Relaxed surfaces of LaN3Ca4 (R-3m)

Miller indices refer to the conventional cell with roughly a = 3.6 Å, c = 46.8 Å. A slab's termination, or an adsorbate's site, needn't be the most stable one. Unless it was free, the lattice is the bulk crystal's, which may come from another functional.

A (0001) slab (4 Ca, 1 La and 3 N atoms), relaxed in r2SCAN+rVV10 with the first 2 atoms held:
8
Lattice="3.6355 0 0 -1.8177 3.1484 0 0 0 27.5927" pbc="T T F"
Ca 0 2.099 14.191
N 1.818 1.049 15.426
Ca 0 0 7.96
N 0 2.099 9.112
Ca 1.818 1.049 10.434
La 0 0 16.949
N 0 2.099 18.575
Ca 1.818 1.049 19.735
